Relaxed structures from a DFT study of these cases:
- interstitial O in Os (P63/mmc)
- a neutral Os vacancy in Os (P63/mmc)
- O trapped at a vacancy in Os (P63/mmc)
- O migration by the interstitial mechanism in Os (P63/mmc)

They can include metastable forms, forms that only their symmetry keeps from distorting, and reference structures, such as a clean host or a free molecule. Many lattices were held, and may come from another functional. Learned potentials proposed many of the starting structures, and made any amorphous part.

A supercell (1 O and 96 Os atoms), relaxed in r2SCAN:
97
Lattice="10.96 0 0 -5.48 9.4916 0 0 0 12.9651" pbc="T T T"
Os -0.169 1.68 0.956
Os 2.909 1.68 0.956
Os -4.11 8.506 0.957
Os 5.481 1.575 1.079
Os 8.219 1.575 1.079
Os 1.37 3.948 1.081
Os -1.364 3.959 1.079
Os 4.104 3.959 1.079
Os 6.85 3.955 1.086
Os -2.733 6.331 1.079
Os -0.002 6.327 1.085
Os 2.742 6.327 1.085
Os 5.473 6.331 1.079
Os -1.376 8.704 1.081
Os 1.37 8.703 1.085
Os 4.116 8.704 1.081
O 1.369 0.791 1.73
Os 6.85 0.798 3.243
Os 5.476 3.162 3.245
Os 8.223 3.162 3.245
Os -1.376 5.533 3.243
Os 1.37 5.531 3.24
Os 4.116 5.533 3.243
Os 6.85 5.541 3.245
Os -0.005 7.912 3.24
Os 2.745 7.912 3.24
Os 4.107 0.797 3.265
Os 9.593 0.797 3.265
Os -0.004 3.158 3.265
Os 2.744 3.158 3.265
Os -2.747 7.909 3.265
Os 5.487 7.909 3.265
Os 1.37 0.791 3.629
Os 5.479 1.58 5.408
Os 8.221 1.58 5.408
Os -1.367 3.955 5.408
Os 1.37 3.963 5.417
Os 4.107 3.955 5.408
Os 6.85 3.955 5.396
Os -2.739 6.33 5.408
Os 0.001 6.329 5.396
Os 2.739 6.329 5.396
Os 5.478 6.33 5.408
Os -1.363 8.697 5.417
Os 1.37 8.699 5.396
Os 4.103 8.697 5.417
Os -0.061 1.617 5.485
Os 2.801 1.617 5.485
Os -4.11 8.631 5.485
Os 1.37 0.791 7.576
Os 4.123 0.785 7.579
Os 6.85 0.789 7.566
Os 9.576 0.785 7.579
Os -0.002 3.178 7.579
Os 2.742 3.178 7.579
Os 5.483 3.166 7.558
Os 8.217 3.166 7.558
Os -1.369 5.538 7.566
Os 1.37 5.542 7.566
Os 4.108 5.538 7.566
Os 6.85 5.534 7.558
Os -2.729 7.901 7.579
Os 0.004 7.907 7.566
Os 2.736 7.907 7.566
Os 5.468 7.901 7.579
Os -0.006 1.585 9.726
Os 2.746 1.585 9.726
Os 5.487 1.586 9.723
Os 8.212 1.586 9.723
Os -1.377 3.96 9.723
Os 1.37 3.963 9.723
Os 4.117 3.96 9.723
Os 6.85 3.955 9.718
Os -2.74 6.319 9.723
Os 0.002 6.329 9.725
Os 2.738 6.329 9.725
Os 5.479 6.319 9.723
Os -4.11 8.694 9.726
Os -1.363 8.697 9.723
Os 1.37 8.698 9.725
Os 4.103 8.697 9.723
Os 1.37 0.791 11.868
Os 4.137 0.781 11.853
Os 6.85 0.791 11.884
Os 9.563 0.781 11.853
Os -0.004 3.192 11.853
Os 2.744 3.192 11.853
Os 5.49 3.17 11.878
Os 8.21 3.17 11.879
Os -1.37 5.537 11.884
Os 1.37 5.537 11.882
Os 4.11 5.537 11.884
Os 6.85 5.525 11.878
Os -2.718 7.892 11.853
Os 0.001 7.909 11.882
Os 2.739 7.909 11.882
Os 5.457 7.892 11.853

A supercell (1 O and 95 Os atoms), relaxed in r2SCAN:
96
Lattice="10.96 0 0 -5.48 9.4916 0 0 0 12.9651" pbc="T T T"
Os 2.776 1.583 1.063
Os 5.48 1.575 1.083
Os 8.183 1.583 1.063
Os -1.389 3.986 1.063
Os 1.389 3.986 1.063
Os 4.109 3.955 1.075
Os 6.85 3.955 1.075
Os -2.734 6.331 1.083
Os 0 6.326 1.078
Os 2.733 6.332 1.083
Os 5.48 6.328 1.075
Os -4.092 8.669 1.063
Os -1.372 8.702 1.078
Os 1.371 8.702 1.078
Os 4.092 8.669 1.063
O 0 1.582 2.088
Os 1.417 0.764 3.241
Os 4.104 0.789 3.241
Os 6.856 0.789 3.241
Os 9.543 0.764 3.241
Os 0 3.218 3.241
Os 2.743 3.166 3.223
Os 5.48 3.167 3.244
Os 8.216 3.166 3.223
Os -1.366 5.532 3.241
Os 1.365 5.532 3.241
Os 4.113 5.535 3.244
Os 6.847 5.535 3.245
Os -2.742 7.916 3.241
Os 0 7.91 3.245
Os 2.741 7.916 3.241
Os 5.48 7.906 3.223
Os 0 1.582 5.424
Os 2.738 1.58 5.391
Os 5.48 1.584 5.404
Os 8.221 1.58 5.391
Os -1.368 3.954 5.391
Os 1.367 3.954 5.391
Os 4.106 3.953 5.404
Os 6.853 3.953 5.404
Os -2.741 6.327 5.404
Os 0 6.329 5.407
Os 2.741 6.327 5.404
Os 5.48 6.332 5.404
Os -4.109 8.703 5.391
Os -1.369 8.7 5.407
Os 1.369 8.7 5.407
Os 4.109 8.703 5.391
Os 1.373 0.789 7.567
Os 4.106 0.792 7.56
Os 6.853 0.792 7.56
Os 9.587 0.789 7.567
Os 0 3.167 7.567
Os 2.738 3.163 7.583
Os 5.48 3.167 7.561
Os 8.222 3.163 7.583
Os -1.369 5.533 7.56
Os 1.369 5.533 7.56
Os 4.112 5.536 7.561
Os 6.848 5.536 7.561
Os -2.743 7.912 7.56
Os 0 7.91 7.565
Os 2.743 7.912 7.56
Os 5.48 7.912 7.583
Os 0 1.582 9.739
Os 2.737 1.576 9.728
Os 5.48 1.584 9.719
Os 8.223 1.576 9.728
Os -1.364 3.956 9.728
Os 1.363 3.955 9.728
Os 4.109 3.954 9.729
Os 6.851 3.954 9.729
Os -2.742 6.327 9.719
Os 0 6.324 9.723
Os 2.741 6.327 9.719
Os 5.48 6.329 9.729
Os -4.106 8.706 9.728
Os -1.373 8.703 9.723
Os 1.373 8.703 9.723
Os 4.106 8.706 9.728
Os 1.349 0.803 11.886
Os 4.116 0.789 11.878
Os 6.844 0.789 11.878
Os 9.61 0.803 11.886
Os 0 3.14 11.886
Os 2.729 3.158 11.899
Os 5.48 3.164 11.878
Os 8.231 3.158 11.899
Os -1.371 5.543 11.878
Os 1.371 5.543 11.878
Os 4.11 5.537 11.878
Os 6.85 5.537 11.878
Os -2.735 7.906 11.878
Os 0 7.91 11.882
Os 2.735 7.906 11.878
Os 5.48 7.923 11.899
